Relaxed point defects in In3GaN4 (P63mc)

Each is one defect in a periodic cell, named by the atoms that it adds and removes. Nearby atoms may have rearranged, and its site needn't be the most stable one. Unless it was free, the lattice is the bulk crystal's, which may come from another functional.

In in place of one N atom (Ga12In37N47, charge -1, atomic moments summing to 0.7 μB), loosely relaxed in r2SCAN:
96
Lattice="0 0 -11.1805 0 -11.9613 0 -10.3588 -5.9807 0" pbc="T T T"
In -1.7 -7.012 -11.07
N -3.555 -8.138 -10.801
N -1.628 -4.857 -10.671
N -6.878 -14.093 -10.568
N -5.097 -10.919 -10.565
N -1.851 -10.904 -10.555
N -8.502 -4.95 -10.579
N -8.743 -10.898 -10.539
N -5.301 -4.919 -10.532
N -0.007 -2.096 -10.548
N -10.265 -14.011 -10.424
N -3.46 -13.928 -10.34
N -6.932 -7.988 -10.347
In -3.784 -8.126 -8.645
Ga -10.022 -14.196 -8.514
In -1.793 -4.66 -8.499
In -6.795 -14.041 -8.406
Ga -3.473 -13.851 -8.397
In -8.731 -10.976 -8.373
In -5.219 -10.978 -8.391
In -1.773 -10.879 -8.381
Ga -6.995 -8.02 -8.399
In -8.501 -5.07 -8.417
In -5.158 -5.002 -8.353
In -0.017 -1.962 -8.382
N -10.244 -15.986 -7.789
N -8.599 -13.065 -7.792
N -1.846 -12.964 -7.777
N -6.963 -9.875 -7.781
N -5.428 -7.065 -7.756
N -5.077 -12.989 -7.75
N -8.546 -7.08 -7.747
N -3.534 -3.71 -7.732
N -3.528 -9.99 -7.553
In -1.676 -7.092 -7.623
N -6.873 -4.018 -7.552
N -0.019 -3.921 -7.533
In -10.338 -15.883 -5.613
In -8.67 -13.001 -5.613
In -5.146 -12.971 -5.596
In -1.756 -12.954 -5.613
In -6.921 -9.935 -5.617
Ga -3.463 -9.932 -5.598
In -8.59 -6.982 -5.594
In -5.164 -7.029 -5.593
Ga -6.885 -3.996 -5.614
In -3.406 -3.95 -5.574
Ga -0.019 -3.97 -5.577
In -1.666 -6.926 -5.06
N -6.891 -14.086 -4.984
N -8.748 -10.916 -4.999
N -5.088 -10.898 -4.995
N -1.822 -10.877 -5.017
N -10.352 -8.061 -4.986
N -8.506 -4.916 -4.975
N -5.256 -4.934 -5.004
N -3.446 -13.93 -4.754
N -3.49 -8.131 -4.806
N -6.903 -7.98 -4.768
N -1.597 -4.782 -4.744
N -10.247 -14.01 -4.602
In -1.741 -10.957 -2.853
In -6.895 -13.995 -2.823
Ga -3.454 -13.935 -2.82
In -8.654 -10.95 -2.832
In -5.166 -10.953 -2.844
Ga -6.918 -7.979 -2.834
In -8.59 -4.971 -2.817
In -5.211 -4.957 -2.846
In -0.002 -2.016 -2.832
Ga -10.29 -13.989 -2.689
In -3.492 -8.037 -2.634
In -1.695 -4.892 -2.599
N -10.351 -15.874 -2.154
N -5.078 -13.014 -2.195
N -6.902 -9.843 -2.187
N -8.528 -7.04 -2.196
N -5.334 -7.009 -2.199
N -3.505 -3.829 -2.154
N -1.827 -1.059 -2.182
N -8.685 -12.999 -2.15
N -1.597 -7.041 -2.139
N -3.449 -10.054 -1.99
N -6.9 -3.988 -1.967
N -10.284 -9.925 -1.939
Ga -3.475 -10.041 -0.07
In -5.299 -6.947 -0.061
In -10.356 -15.987 -0.017
In -8.601 -12.95 -0.012
In -5.151 -12.973 -0.038
In -1.76 -12.972 -0.015
Ga -10.318 -9.933 -0.016
In -6.915 -9.94 -0.019
In -8.618 -7.011 -0.038
Ga -6.906 -3.989 -0.025
In -3.517 -3.921 -0.009
